Relaxed structures from a DFT study of the Al-terminated θ-CuAl2(110) / 6 atomic planes of rock-salt TiN(001) / Al-terminated θ-CuAl2(110) junction

They can include metastable forms and reference structures, such as a clean host or a free molecule. Learned potentials proposed many of the starting structures, and made any amorphous part.

One of the parted halves (Al52Cu31N72Ti72), relaxed in r2SCAN with the first 35 atoms held:
227
Lattice="8.3926 0 0 -4.0501 12.3561 0 0 0 49" pbc="T T F"
Al 7.065 2.415 6.5
Al 2.898 4.886 6.5
Al -1.269 7.357 6.5
Al 2.957 9.828 6.5
Al -1.21 12.3 6.5
Cu 2.869 2.415 7.248
Cu -1.298 4.886 7.248
Cu 2.928 7.357 7.248
Cu -1.24 9.828 7.248
Cu 2.986 12.3 7.248
Cu 4.953 1.179 7.256
Cu 0.786 3.65 7.256
Cu 5.011 6.122 7.256
Cu 0.844 8.593 7.256
Cu -3.323 11.064 7.256
Al 0.756 1.179 8.004
Al 4.982 3.65 8.004
Al 0.815 6.122 8.004
Al 5.04 8.593 8.004
Al 0.873 11.064 8.004
Al 3.511 1.125 9.357
Al 6.394 1.234 9.357
Al -0.656 3.596 9.357
Al 2.227 3.705 9.357
Al 3.57 6.067 9.357
Al -1.94 6.176 9.357
Al -0.597 8.538 9.357
Al 2.285 8.647 9.357
Al 3.628 11.01 9.357
Al -1.882 11.118 9.357
Al 0.756 1.179 10.711
Al 4.982 3.65 10.711
Al 0.815 6.122 10.711
Al 5.04 8.593 10.711
Al 0.873 11.064 10.711
Cu 2.872 2.439 11.433
Cu 0.755 3.629 11.436
Cu -3.342 11.023 11.429
Cu 4.98 1.194 11.474
Cu -1.313 4.83 11.485
Cu 5.009 6.112 11.47
Cu 2.939 7.397 11.473
Cu 0.883 8.642 11.469
Cu -1.223 9.828 11.454
Cu 2.985 12.272 11.48
Al -1.252 7.352 11.949
Al -1.224 12.31 11.942
Al 2.867 4.892 12.009
Al 7.097 2.358 12.352
Al 2.981 9.842 12.381
Al 1.408 2.338 13.522
Al 4.3 2.442 13.516
Al 0.057 -0.001 13.558
Al 5.709 0.024 13.639
Al 0.156 4.955 13.574
Al 5.729 4.955 13.61
Al 1.536 7.326 13.583
Al 4.349 7.387 13.585
Al -2.684 9.833 13.558
Al 0.25 9.832 13.627
Al -1.196 7.384 14.518
Al -1.226 12.174 14.489
Al 2.899 5.036 14.582
Al 2.843 9.817 15.087
Al 7.08 2.452 15.156
Cu 2.876 2.072 15.508
Cu 0.833 3.673 15.646
Cu 4.947 3.667 15.622
Cu -1.288 5.079 15.726
Cu -1.234 9.832 15.675
Cu -3.336 11.213 15.699
Cu 0.859 11.234 15.738
Cu 2.977 7.259 15.794
Cu 0.814 8.447 15.769
Al 5.039 8.659 15.977
Al 0.814 1.379 16.587
Al 4.914 1.386 16.592
Al 4.975 5.93 16.623
Al 0.863 5.987 16.584
Al 2.982 12.098 16.566
Cu -1.301 7.558 16.847
Cu -1.216 12.107 16.821
Al 2.891 3.941 16.894
N 0.768 1.623 18.598
N 4.955 1.629 18.609
N 0.829 5.779 18.637
N 2.985 11.91 18.616
N 2.891 3.711 18.735
N 7.086 3.686 18.72
N 5.005 5.77 18.662
Ti -1.226 9.854 18.681
N 0.868 9.864 18.738
N 5.056 9.851 18.733
Ti 2.862 1.629 18.793
Ti 7.061 1.662 18.776
Ti 0.692 3.706 18.751
Ti 5.086 3.708 18.769
Ti -1.281 5.717 18.786
Ti 2.918 5.863 18.835
N -1.25 7.805 18.801
N 2.939 7.841 18.8
Ti 5.033 7.848 18.824
Ti 0.858 7.872 18.777
Ti 2.956 9.831 18.826
Ti -3.313 11.849 18.755
N -1.212 11.918 18.765
Ti 0.887 11.854 18.76
Ti 0.777 1.633 20.811
N 2.865 1.632 20.834
Ti 4.95 1.633 20.811
N 7.061 1.624 20.817
N 0.792 3.695 20.818
Ti 2.887 3.701 20.825
N 4.989 3.694 20.825
N -1.28 5.754 20.844
Ti 0.82 5.756 20.839
Ti 5.013 5.753 20.846
N 0.839 7.814 20.848
N -1.233 9.869 20.817
N 2.963 9.878 20.844
N -3.31 11.93 20.823
N 0.889 11.931 20.825
Ti 2.988 11.928 20.834
Ti 7.091 3.688 20.874
N 2.916 5.761 20.864
Ti -1.25 7.819 20.892
Ti 2.936 7.825 20.915
N 5.042 7.813 20.867
Ti 0.842 9.87 20.886
Ti 5.082 9.87 20.881
Ti -1.212 11.92 20.864
Ti 2.866 1.635 22.938
Ti 7.062 1.633 22.929
Ti 0.793 3.692 22.942
Ti 4.988 3.692 22.944
Ti -3.315 11.933 22.948
Ti 0.897 11.934 22.947
N 0.768 1.634 22.978
N 4.964 1.634 22.98
N 2.89 3.693 22.985
N 7.087 3.692 22.999
Ti 2.914 5.749 22.959
Ti -1.28 5.752 22.962
N 0.815 5.752 22.997
N 5.016 5.752 23.002
N -1.255 7.812 23.007
Ti 0.843 7.813 22.975
N 2.94 7.811 23.028
Ti 5.038 7.813 22.977
Ti -1.232 9.875 22.98
N 0.864 9.874 23.016
Ti 2.963 9.875 22.956
N 5.064 9.875 23.015
N -1.209 11.933 22.991
N 2.987 11.934 22.986
Ti 0.767 1.635 25.143
N 2.866 1.636 25.08
Ti 4.966 1.634 25.144
N 7.062 1.634 25.075
N 0.793 3.693 25.082
Ti 2.891 3.691 25.138
N 4.988 3.692 25.082
Ti 7.087 3.692 25.131
N -1.281 5.752 25.092
N 2.915 5.751 25.092
Ti -1.256 7.812 25.131
N 0.841 7.812 25.101
Ti 2.939 7.812 25.142
N 5.038 7.813 25.102
N -1.232 9.873 25.102
Ti 0.867 9.876 25.145
N 2.965 9.875 25.094
Ti 5.061 9.876 25.147
N -3.306 11.934 25.086
Ti -1.208 11.935 25.126
N 0.891 11.934 25.086
Ti 2.988 11.935 25.142
Ti 0.817 5.75 25.152
Ti 5.014 5.75 25.153
N 0.769 1.635 27.248
Ti 2.867 1.634 27.213
N 4.965 1.635 27.249
Ti 7.063 1.635 27.212
Ti 0.792 3.694 27.209
Ti 4.99 3.694 27.209
Ti -1.281 5.753 27.218
Ti 2.915 5.754 27.22
Ti 0.842 7.814 27.223
Ti 5.038 7.814 27.224
Ti -1.233 9.873 27.221
Ti 2.965 9.873 27.224
Ti -3.305 11.931 27.216
Ti 0.889 11.931 27.216
N 2.891 3.694 27.253
N 7.087 3.694 27.251
N 0.817 5.754 27.256
N 5.014 5.754 27.257
N -1.256 7.813 27.259
N 2.94 7.814 27.26
N 0.866 9.872 27.257
N 5.062 9.872 27.257
N -1.208 11.932 27.251
N 2.988 11.932 27.251
Ti 0.768 1.636 29.24
Ti 4.965 1.635 29.24
Ti 2.891 3.693 29.244
Ti 7.088 3.693 29.243
Ti 0.817 5.752 29.247
Ti 5.014 5.753 29.247
Ti -1.207 11.934 29.247
Ti 2.988 11.933 29.244
Ti -1.256 7.813 29.254
Ti 2.939 7.813 29.254
Ti 0.866 9.873 29.25
Ti 5.062 9.874 29.25
N 2.867 1.636 29.427
N 7.063 1.635 29.427
N 0.793 3.693 29.427
N 4.989 3.693 29.426
N -1.281 5.752 29.432
N 2.916 5.753 29.435
N 0.841 7.813 29.436
N 5.039 7.813 29.436
N -1.232 9.873 29.433
N 2.964 9.874 29.436
N -3.305 11.934 29.429
N 0.89 11.934 29.43

One of the parted halves (Al50Cu30), relaxed in r2SCAN with the first 35 atoms held:
80
Lattice="8.3926 0 0 -4.0501 12.3561 0 0 0 49" pbc="T T F"
Al 2.818 0.46 37.372
Al 7.043 2.932 37.372
Al 2.876 5.403 37.372
Al -1.291 7.874 37.372
Al 2.935 10.345 37.372
Al 5.573 0.406 38.726
Al 0.062 0.515 38.726
Al 1.406 2.877 38.726
Al 4.288 2.986 38.726
Al 5.631 5.348 38.726
Al 0.121 5.457 38.726
Al 1.464 7.82 38.726
Al 4.346 7.928 38.726
Al -2.703 10.291 38.726
Al 0.179 10.4 38.726
Al 2.818 0.46 40.08
Al 7.043 2.932 40.08
Al 2.876 5.403 40.08
Al -1.291 7.874 40.08
Al 2.935 10.345 40.08
Cu 7.014 0.46 40.828
Cu 4.93 1.696 40.835
Cu 2.847 2.932 40.828
Cu 0.763 4.167 40.835
Cu -1.32 5.403 40.828
Cu 4.989 6.638 40.835
Cu 2.905 7.874 40.828
Cu 0.822 9.11 40.835
Cu -1.262 10.345 40.828
Cu -3.345 11.581 40.835
Al 0.734 1.696 41.583
Al 4.96 4.167 41.583
Al 0.793 6.638 41.583
Al 5.018 9.11 41.583
Al 0.851 11.581 41.583
Al 2.819 0.461 32.029
Al 7.044 2.933 32.027
Al 2.877 5.403 32.028
Al -1.29 7.875 32.028
Al 2.936 10.346 32.027
Cu 7.014 0.461 32.475
Cu 4.931 1.698 32.485
Cu 2.848 2.933 32.476
Cu 0.764 4.168 32.486
Cu -1.32 5.403 32.474
Cu 4.989 6.638 32.483
Cu 2.906 7.875 32.473
Cu 0.823 9.11 32.484
Cu -1.26 10.346 32.473
Cu -3.344 11.582 32.484
Al 0.734 1.697 33.13
Al 4.961 4.168 33.13
Al 0.794 6.639 33.13
Al 5.019 9.11 33.131
Al 0.853 11.581 33.131
Al 3.499 1.659 34.569
Al 6.361 1.731 34.569
Al -0.667 4.134 34.569
Al 2.194 4.203 34.57
Al 3.56 6.605 34.568
Al -1.972 6.676 34.568
Al -0.608 9.074 34.568
Al 2.253 9.145 34.569
Al 3.617 11.545 34.569
Al -1.914 11.616 34.569
Al 0.733 1.697 35.878
Al 4.96 4.167 35.878
Al 0.793 6.638 35.878
Al 5.018 9.11 35.879
Al 0.851 11.58 35.879
Cu 7.014 0.461 36.647
Cu 4.93 1.696 36.645
Cu 2.847 2.931 36.646
Cu 0.763 4.167 36.646
Cu -1.32 5.403 36.647
Cu 4.989 6.638 36.645
Cu 2.905 7.874 36.647
Cu 0.822 9.109 36.644
Cu -1.262 10.345 36.647
Cu -3.345 11.582 36.645
